Relaxed structures from a DFT study of the intrinsic stacking fault on (111) in a random fcc Al0.917Ge0.083 alloy

They can include metastable forms and reference structures, such as a clean host or a free molecule. Learned potentials proposed many of the starting structures, and made any amorphous part.

The alloy (Al66Ge6), relaxed in r2SCAN:
72
Lattice="8.5027 -4.909 0 0 9.8181 0 -1.4171 0.8182 13.9778" pbc="T T T"
Al 4.25 -0.823 1.145
Al 2.835 1.646 1.146
Ge 7.166 4.047 1.091
Al 1.424 4.092 1.138
Al 4.271 4.09 1.15
Al 1.458 -0.812 1.157
Al 7.077 -0.827 1.151
Al 0.005 1.648 1.157
Al 5.663 1.62 1.157
Al 0.015 6.508 1.161
Al 2.854 6.538 1.16
Al 5.675 6.527 1.157
Al 4.226 -2.421 3.489
Al 7.079 -2.449 3.486
Al -0.012 0.006 3.485
Al 2.822 0.021 3.49
Al 5.663 -0.004 3.486
Al 4.252 2.435 3.465
Al 1.406 2.461 3.473
Al 7.082 2.451 3.485
Al -0.011 4.905 3.488
Al 2.793 4.929 3.47
Al 1.403 7.38 3.475
Ge 5.594 4.922 3.609
Al 7.093 -4.067 5.824
Al 5.659 -1.636 5.803
Al 1.399 0.811 5.8
Al 4.247 0.8 5.801
Al 7.076 0.826 5.793
Al -0.019 3.288 5.796
Ge 2.829 3.286 5.793
Al 5.673 3.253 5.831
Al 4.244 5.749 5.84
Al 1.397 5.752 5.79
Al -0.005 8.191 5.781
Al 2.824 8.18 5.799
Al 5.661 -3.258 8.131
Al 1.426 -0.814 8.117
Al 4.242 -0.829 8.123
Al 7.072 -0.814 8.105
Al 2.836 1.626 8.139
Al 5.648 1.612 8.125
Al 0.024 1.683 8.127
Al 1.424 4.101 8.114
Al 4.255 4.092 8.149
Ge 7.09 4.112 8.138
Al 2.823 6.535 8.128
Al -0.006 6.554 8.095
Al 7.089 -2.464 10.433
Al 0.02 0.021 10.434
Al 2.835 -0.004 10.44
Al 5.645 -0.014 10.441
Al 4.251 2.448 10.441
Al 7.065 2.444 10.423
Al 1.439 2.455 10.445
Ge 0.013 4.915 10.398
Al 2.855 4.909 10.445
Al 1.431 7.376 10.415
Al 4.252 7.36 10.439
Al 5.672 4.911 10.466
Ge -0.006 8.147 12.733
Al 7.112 -4.081 12.765
Al 5.685 -1.652 12.778
Al 2.853 -1.643 12.779
Al 1.435 0.829 12.774
Al 4.25 0.806 12.776
Al 7.068 0.787 12.785
Al 5.66 3.249 12.762
Al 0.014 3.275 12.779
Al 2.844 3.278 12.779
Al 1.436 5.72 12.788
Al 4.262 5.73 12.765

The alloy (Al66Ge6), relaxed in r2SCAN:
72
Lattice="8.5027 -4.909 0 0 9.8181 0 0 -1.6364 13.9804" pbc="T T T"
Al 7.069 -4.067 1.134
Al 2.852 -1.63 1.109
Al 5.68 -1.629 1.118
Al 1.439 0.839 1.108
Al 4.263 0.831 1.131
Al 7.087 0.832 1.121
Al 0.004 3.269 1.129
Al 2.829 3.285 1.128
Al 5.649 3.283 1.128
Al 1.413 5.737 1.136
Al 4.24 5.745 1.121
Ge 0.01 8.256 1.101
Al 8.488 -4.91 3.472
Al 4.237 -2.452 3.479
Al 7.081 -2.458 3.477
Al 2.816 -0.008 3.455
Al 5.642 -0.037 3.469
Al 8.497 -0.009 3.466
Al 1.407 2.452 3.48
Al 4.21 2.456 3.471
Al 2.827 4.915 3.475
Al 5.646 4.917 3.476
Al 1.401 7.37 3.468
Ge 6.998 2.409 3.573
Al 7.078 -4.099 5.813
Al 5.668 -1.669 5.812
Al 2.823 -1.646 5.813
Al 8.496 -1.64 5.806
Al 1.402 0.827 5.803
Al 7.082 0.783 5.829
Al 2.815 3.288 5.806
Al 1.414 5.726 5.789
Al 4.245 5.721 5.807
Al 0.005 8.202 5.807
Ge 4.24 0.821 5.862
Al 5.657 3.285 5.85
Al 5.661 -3.291 8.128
Al 8.491 -3.279 8.108
Al 7.072 -0.852 8.131
Al 1.441 -0.781 8.127
Al 4.258 -0.836 8.149
Al 2.835 1.646 8.138
Al 1.414 4.091 8.1
Al 4.244 4.077 8.128
Al 7.081 4.098 8.135
Al 2.849 6.547 8.117
Ge 0.009 6.558 8.115
Al 5.673 1.633 8.155
Al 0.008 -0.01 10.444
Al 8.486 -0.001 10.424
Al 2.857 4.914 10.407
Al 1.435 7.383 10.433
Al 4.256 -2.46 10.452
Al 7.074 -2.464 10.456
Al 2.855 -0.004 10.455
Al 5.679 -0.002 10.453
Ge 1.43 2.472 10.458
Al 4.282 2.453 10.465
Al 7.099 2.459 10.471
Al 5.675 4.902 10.45
Ge 1.462 5.666 12.653
Al 7.11 -4.09 12.76
Al 2.853 -1.63 12.761
Al 5.672 -1.633 12.77
Al 8.489 -1.641 12.791
Al 1.426 0.814 12.78
Al 4.255 0.819 12.766
Al 7.078 0.82 12.765
Al 2.874 3.256 12.788
Al 5.691 3.275 12.776
Al 4.295 5.725 12.765
Al 0.016 8.191 12.76

The alloy (Al66Ge6), relaxed in r2SCAN:
72
Lattice="8.5027 -4.909 0 0 9.8181 0 1.4171 0.8182 13.9836" pbc="T T T"
Al 5.68 -1.629 1.107
Al 8.507 -1.634 1.118
Al 1.428 0.819 1.109
Al 4.253 0.817 1.116
Al 7.084 0.817 1.116
Al 2.829 3.263 1.115
Al 5.632 3.27 1.093
Ge 8.511 3.262 1.07
Al 1.433 5.704 1.124
Al 4.254 5.727 1.116
Al 7.077 5.762 1.097
Al 2.865 8.178 1.122
Al 8.521 -3.256 3.44
Al 4.261 -0.816 3.443
Al 7.084 -0.819 3.448
Al 5.668 1.647 3.45
Al 1.409 4.096 3.446
Al 4.235 4.097 3.447
Ge 7.101 4.136 3.394
Al 2.822 6.554 3.444
Al 2.847 1.645 3.454
Al 8.501 1.638 3.469
Al 5.657 6.558 3.457
Al 1.442 9.006 3.465
Al 5.668 -1.641 5.804
Al 8.489 -1.625 5.803
Al 1.405 0.825 5.79
Al 4.219 0.795 5.811
Al 7.071 0.813 5.796
Al 2.8 3.283 5.798
Al 8.493 3.278 5.799
Al 1.41 5.738 5.8
Al 4.246 5.729 5.79
Al 7.092 5.725 5.81
Al 2.838 8.177 5.793
Ge 5.607 3.249 5.91
Al 8.493 -3.254 8.14
Al 4.263 -0.824 8.133
Al 7.073 -0.827 8.141
Al 8.486 1.621 8.133
Al 2.84 1.669 8.144
Al 1.397 4.095 8.117
Al 2.831 6.549 8.113
Al 5.664 6.529 8.132
Al 5.661 1.61 8.165
Al 4.235 4.101 8.163
Al 7.089 4.093 8.164
Ge 1.421 9.025 8.165
Al 1.415 2.447 10.449
Al 1.395 7.363 10.438
Al 4.275 7.366 10.42
Al 7.087 -2.459 10.453
Al 2.847 0.013 10.452
Al 5.665 -0.011 10.468
Al 8.481 -0.003 10.451
Al 4.26 2.442 10.461
Al 7.085 2.452 10.456
Ge 2.829 4.93 10.462
Al 5.691 4.908 10.464
Al 8.509 4.912 10.483
Ge 2.89 8.117 12.7
Al 5.709 -1.645 12.78
Al 8.521 -1.63 12.767
Al 1.425 0.824 12.764
Al 4.258 0.813 12.784
Al 7.087 0.819 12.782
Al 2.838 3.265 12.794
Al 5.667 3.265 12.771
Al 8.491 3.267 12.762
Al 1.403 5.721 12.799
Al 4.289 5.702 12.801
Al 7.103 5.725 12.782

The alloy (Al66Ge6), relaxed in r2SCAN:
72
Lattice="8.5027 -4.909 0 0 9.8181 0 -1.4171 0.8182 13.9861" pbc="T T T"
Al 7.072 -4.07 1.113
Al 2.856 -1.635 1.126
Al 5.676 -1.623 1.119
Al 1.413 0.812 1.126
Al 4.248 0.819 1.114
Al 7.087 0.818 1.122
Al 0.002 3.27 1.128
Al 2.829 3.264 1.118
Al 5.639 3.274 1.102
Al 1.432 5.706 1.136
Al 4.253 5.739 1.123
Ge -0.003 8.182 1.138
Al 5.641 -3.23 3.434
Al 4.248 -0.8 3.435
Al 7.091 -0.826 3.44
Al -0.003 1.634 3.439
Al 2.829 1.636 3.424
Al 5.677 1.618 3.415
Al 1.414 4.082 3.437
Al 4.21 4.118 3.414
Al 2.818 6.568 3.439
Al 1.42 -0.813 3.457
Ge 7.017 4.109 3.467
Al 0.009 6.522 3.458
Ge 4.298 2.48 5.734
Al 7.09 -2.469 5.778
Al 4.232 -2.434 5.773
Al 0.002 0.009 5.784
Al 2.839 0.013 5.774
Al 5.686 -0.021 5.776
Al 7.104 2.433 5.783
Al 1.423 2.452 5.775
Al 0.003 4.886 5.776
Al 2.818 4.937 5.771
Al 5.646 4.953 5.778
Al 1.398 7.382 5.786
Al 5.651 -3.253 8.13
Al 1.421 -0.806 8.126
Al 4.243 -0.81 8.123
Al 7.096 -0.829 8.124
Al 2.843 1.635 8.13
Al 5.679 1.599 8.148
Al 0.008 1.658 8.137
Al 1.431 4.083 8.115
Al 4.236 4.097 8.141
Ge 7.05 4.093 8.12
Al 0.008 6.524 8.123
Al 2.825 6.55 8.129
Al 1.438 7.373 10.434
Al 4.253 -2.455 10.466
Al 7.079 -2.473 10.466
Al 0.007 0.013 10.455
Al 2.834 0.002 10.47
Al 5.651 -0.016 10.47
Al 1.435 2.449 10.467
Al 7.071 2.445 10.452
Al 4.256 2.451 10.459
Ge 0.005 4.904 10.535
Al 2.852 4.909 10.471
Al 5.67 4.907 10.484
Ge 0.041 8.129 12.719
Al 2.871 -1.637 12.782
Al 5.681 -1.635 12.786
Al 1.421 0.818 12.781
Al 4.252 0.821 12.781
Al 7.069 0.808 12.809
Al 0 3.255 12.805
Al 2.83 3.263 12.782
Al 5.655 3.268 12.771
Al 1.452 5.705 12.811
Al 4.266 5.724 12.785
Al 7.087 5.725 12.774

The alloy (Al66Ge6), relaxed in r2SCAN:
72
Lattice="8.5027 -4.909 0 0 9.8181 0 0 -1.6364 13.9804" pbc="T T T"
Al 7.075 -4.075 1.119
Al 2.862 -1.64 1.134
Al 5.677 -1.626 1.13
Al 1.413 0.807 1.124
Al 4.248 0.815 1.119
Al 7.084 0.814 1.13
Al 0.002 3.268 1.134
Al 2.828 3.26 1.132
Al 5.639 3.271 1.112
Ge 8.497 3.262 1.105
Al 4.259 5.731 1.129
Al 1.433 5.698 1.15
Al 8.496 -3.273 3.448
Al 2.817 1.627 3.43
Al 5.665 1.618 3.422
Al 4.213 4.11 3.429
Al 2.822 6.556 3.447
Al 5.644 -3.243 3.451
Al 1.413 -0.817 3.464
Al 4.243 -0.805 3.451
Al 7.083 -0.817 3.456
Al 1.409 4.084 3.454
Ge 7.015 4.101 3.515
Al 0 6.533 3.462
Ge 4.245 2.469 5.704
Al 1.411 7.363 5.747
Al 4.245 -2.453 5.766
Al 7.08 -2.45 5.762
Al 0.007 0.022 5.78
Al 2.82 -0.009 5.77
Al 5.659 -0.014 5.768
Al 8.494 0.006 5.767
Al 7.081 2.44 5.782
Al 1.398 2.467 5.769
Al 2.823 4.933 5.762
Al 5.67 4.939 5.803
Al 7.105 -4.066 8.122
Al 2.846 -1.65 8.097
Al 5.659 -1.637 8.101
Al 8.489 -1.623 8.093
Al 1.432 0.846 8.097
Al 4.235 0.826 8.119
Al 7.049 0.816 8.095
Al 2.844 3.278 8.092
Al 5.667 3.279 8.115
Al 1.426 5.707 8.104
Al 4.261 5.725 8.101
Ge 0.015 8.169 8.087
Al 2.828 -0.016 10.448
Al 8.487 0.018 10.426
Al 2.879 4.91 10.437
Al 1.43 7.355 10.446
Al 4.255 -2.463 10.462
Al 7.076 -2.438 10.459
Al 0.017 0.01 10.464
Al 5.648 -0.007 10.454
Al 7.097 2.447 10.464
Ge 1.434 2.505 10.51
Al 4.275 2.451 10.46
Al 5.701 4.902 10.453
Al 7.107 -4.087 12.795
Al 2.837 -1.647 12.794
Al 5.663 -1.638 12.792
Al 8.489 -1.637 12.817
Al 1.422 0.806 12.809
Al 4.243 0.805 12.791
Al 7.062 0.81 12.769
Al 2.88 3.248 12.817
Al 5.693 3.265 12.796
Ge 1.471 5.671 12.772
Al 4.302 5.718 12.786
Al 0.005 8.185 12.764

The alloy (Al66Ge6), relaxed in r2SCAN:
72
Lattice="8.5027 -4.909 0 0 9.8181 0 1.4171 0.8182 13.9843" pbc="T T T"
Al 5.674 -1.622 1.141
Al 8.504 -1.639 1.132
Al 1.416 0.819 1.142
Al 4.254 0.818 1.13
Al 7.088 0.819 1.133
Al 2.827 3.26 1.135
Al 5.635 3.274 1.12
Al 1.432 5.7 1.147
Al 4.246 5.729 1.134
Al 7.062 5.75 1.132
Al 2.867 8.187 1.15
Ge 8.491 3.283 1.178
Al 2.826 1.634 3.438
Al 5.67 1.62 3.432
Al 4.212 4.108 3.432
Al 8.5 -3.268 3.451
Al 4.247 -0.801 3.463
Al 7.09 -0.82 3.45
Al 8.507 1.62 3.469
Al 1.414 4.083 3.456
Ge 7.01 4.099 3.523
Al 2.822 6.557 3.451
Al 5.641 6.573 3.453
Al 1.421 9.01 3.474
Al 7.079 -2.462 5.767
Al 2.826 -0.005 5.781
Al 5.677 -0.018 5.779
Al 8.502 -0.002 5.775
Al 7.093 2.437 5.789
Al 1.403 2.459 5.771
Ge 4.265 2.468 5.778
Al 2.819 4.93 5.769
Al 5.657 4.928 5.814
Al 8.506 4.926 5.783
Al 1.415 7.37 5.753
Al 4.243 7.364 5.78
Al 5.665 -1.649 8.089
Al 8.482 -1.647 8.072
Al 4.268 0.809 8.109
Al 7.083 0.801 8.095
Al 1.44 0.851 8.088
Al 2.846 3.271 8.086
Al 5.678 3.273 8.124
Ge 8.522 3.294 8.059
Al 1.415 5.728 8.073
Al 4.238 5.715 8.1
Al 7.069 5.741 8.101
Al 2.853 8.185 8.094
Al 8.488 -3.29 10.421
Al 4.272 -0.819 10.413
Al 7.083 -0.829 10.429
Al 2.863 1.615 10.442
Al 5.698 1.636 10.435
Al 8.52 1.645 10.439
Ge 1.421 4.051 10.374
Al 4.261 4.077 10.438
Al 7.08 4.095 10.439
Al 2.827 6.546 10.416
Al 5.649 6.545 10.436
Al 1.424 9.014 10.424
Al 5.695 -1.644 12.783
Al 8.506 -1.635 12.797
Al 1.409 0.836 12.766
Al 4.27 0.816 12.792
Al 7.106 0.81 12.777
Al 2.838 3.262 12.792
Al 5.674 3.26 12.789
Al 8.502 3.285 12.766
Al 1.423 5.73 12.79
Al 4.253 5.7 12.778
Al 7.086 5.722 12.784
Ge 2.867 8.19 12.786
